Relaxed structures: La(001) on Ta2C(0001) (anti-CdI2 structure)

The metal film is strained to fit the substrate, and the learned potential PET-MAD placed it. DFT then relaxed the substrate's upper half and the film's two nearest planes, with the rest of the film rigid.

The strained film alone (32 La atoms), relaxed in r2SCAN+rVV10:
32
Lattice="-4.6542 2.6871 0 -10.8599 -18.8098 0 0 0 29.1623" pbc="T T F"
La -11.729 -17.759 15.948
La -12.691 -14.069 15.935
La -9.029 -13.059 15.945
La -6.296 -8.407 15.949
La -7.3 -4.641 15.918
La -3.564 -3.619 15.939
La -9.952 -9.367 15.955
La -4.567 0.031 15.953
La -10.386 -15.396 18.328
La -8.62 -6.998 18.328
La -4.932 -6.012 18.346
La -5.943 -2.321 18.334
La -14.055 -16.402 18.376
La -11.334 -11.728 18.368
La -7.642 -10.695 18.39
La -2.24 -1.319 18.378
La -11.736 -17.758 20.829
La -12.705 -14.063 20.829
La -9.021 -13.056 20.829
La -9.99 -9.361 20.829
La -6.306 -8.353 20.829
La -7.275 -4.658 20.829
La -3.591 -3.651 20.829
La -4.56 0.044 20.829
La -14.063 -16.414 23.444
La -10.378 -15.407 23.444
La -11.348 -11.712 23.444
La -7.663 -10.704 23.444
La -8.633 -7.009 23.444
La -4.948 -6.002 23.444
La -5.918 -2.307 23.444
La -2.233 -1.299 23.444

The substrate's slab alone (28 C and 56 Ta atoms), relaxed in r2SCAN+rVV10:
84
Lattice="-4.6542 2.6871 0 -10.8599 -18.8098 0 0 0 29.1623" pbc="T T F"
Ta -13.961 -15.228 5.5
Ta -10.858 -15.228 5.5
Ta -12.41 -12.541 5.5
Ta -9.307 -12.541 5.5
Ta -10.858 -9.854 5.5
Ta -7.756 -9.854 5.5
Ta -9.307 -7.166 5.5
Ta -6.204 -7.166 5.5
Ta -7.756 -4.479 5.5
Ta -4.653 -4.479 5.5
Ta -6.204 -1.792 5.5
Ta -3.101 -1.792 5.5
Ta -4.653 0.895 5.5
Ta -1.55 0.895 5.5
C -12.411 -16.123 6.71
C -13.962 -13.436 6.71
C -10.859 -13.436 6.71
C -12.411 -10.749 6.71
C -9.308 -10.749 6.71
C -10.859 -8.062 6.71
C -7.756 -8.062 6.71
C -9.308 -5.375 6.71
C -6.205 -5.375 6.71
C -7.756 -2.687 6.71
C -4.654 -2.688 6.71
C -6.205 0 6.71
C -3.102 0 6.71
C -4.653 2.687 6.71
Ta -10.86 -17.018 7.956
Ta -12.411 -14.331 7.956
Ta -9.308 -14.331 7.956
Ta -10.86 -11.644 7.956
Ta -7.757 -11.644 7.956
Ta -9.308 -8.957 7.956
Ta -6.206 -8.957 7.956
Ta -7.757 -6.27 7.956
Ta -4.654 -6.27 7.956
Ta -6.206 -3.583 7.956
Ta -3.103 -3.583 7.956
Ta -4.654 -0.896 7.956
Ta -1.551 -0.896 7.956
Ta -3.103 1.791 7.956
Ta -13.962 -15.226 10.428
Ta -10.86 -15.226 10.428
Ta -12.411 -12.539 10.428
Ta -9.308 -12.539 10.428
Ta -10.86 -9.851 10.428
Ta -7.757 -9.851 10.428
Ta -9.308 -7.164 10.428
Ta -6.205 -7.164 10.428
Ta -7.757 -4.477 10.428
Ta -4.654 -4.477 10.428
Ta -6.205 -1.79 10.428
Ta -3.103 -1.79 10.428
Ta -4.654 0.897 10.428
Ta -1.551 0.897 10.428
C -12.411 -16.122 11.671
C -9.308 -16.122 11.671
C -10.859 -13.434 11.671
C -7.756 -13.434 11.671
C -9.308 -10.747 11.671
C -6.205 -10.747 11.671
C -7.756 -8.06 11.671
C -4.654 -8.06 11.671
C -6.205 -5.373 11.671
C -3.102 -5.373 11.671
C -4.653 -2.686 11.671
C -1.551 -2.686 11.671
C -3.102 0.001 11.671
C 0.001 0.001 11.671
Ta -10.86 -17.017 12.88
Ta -12.412 -14.33 12.88
Ta -9.309 -14.33 12.88
Ta -10.86 -11.643 12.88
Ta -7.757 -11.643 12.88
Ta -9.309 -8.955 12.88
Ta -6.206 -8.955 12.88
Ta -7.757 -6.268 12.88
Ta -4.655 -6.268 12.88
Ta -6.206 -3.581 12.88
Ta -3.103 -3.581 12.88
Ta -4.655 -0.894 12.88
Ta -1.552 -0.894 12.88
Ta -3.103 1.793 12.88

The strained film alone (32 La atoms), relaxed in r2SCAN+rVV10:
32
Lattice="-4.6542 2.6871 0 -10.8599 -18.8098 0 0 0 29.1623" pbc="T T F"
La -11.134 -18.138 15.457
La -12.104 -14.443 15.457
La -8.419 -13.435 15.457
La -9.389 -9.74 15.457
La -5.704 -8.733 15.457
La -6.674 -5.038 15.457
La -2.989 -4.03 15.457
La -3.959 -0.336 15.457
La -13.461 -16.794 17.879
La -9.776 -15.786 17.879
La -10.746 -12.092 17.879
La -7.061 -11.084 17.879
La -8.031 -7.389 17.879
La -4.346 -6.382 17.879
La -5.316 -2.687 17.879
La -1.631 -1.679 17.879
La -11.133 -18.138 20.344
La -12.103 -14.443 20.344
La -8.418 -13.435 20.344
La -9.388 -9.74 20.344
La -5.703 -8.733 20.344
La -6.673 -5.038 20.344
La -2.989 -4.03 20.344
La -3.958 -0.335 20.344
La -13.461 -16.794 22.959
La -9.776 -15.786 22.959
La -10.746 -12.092 22.959
La -7.061 -11.084 22.959
La -8.031 -7.389 22.959
La -4.346 -6.381 22.959
La -5.316 -2.687 22.959
La -1.631 -1.679 22.959
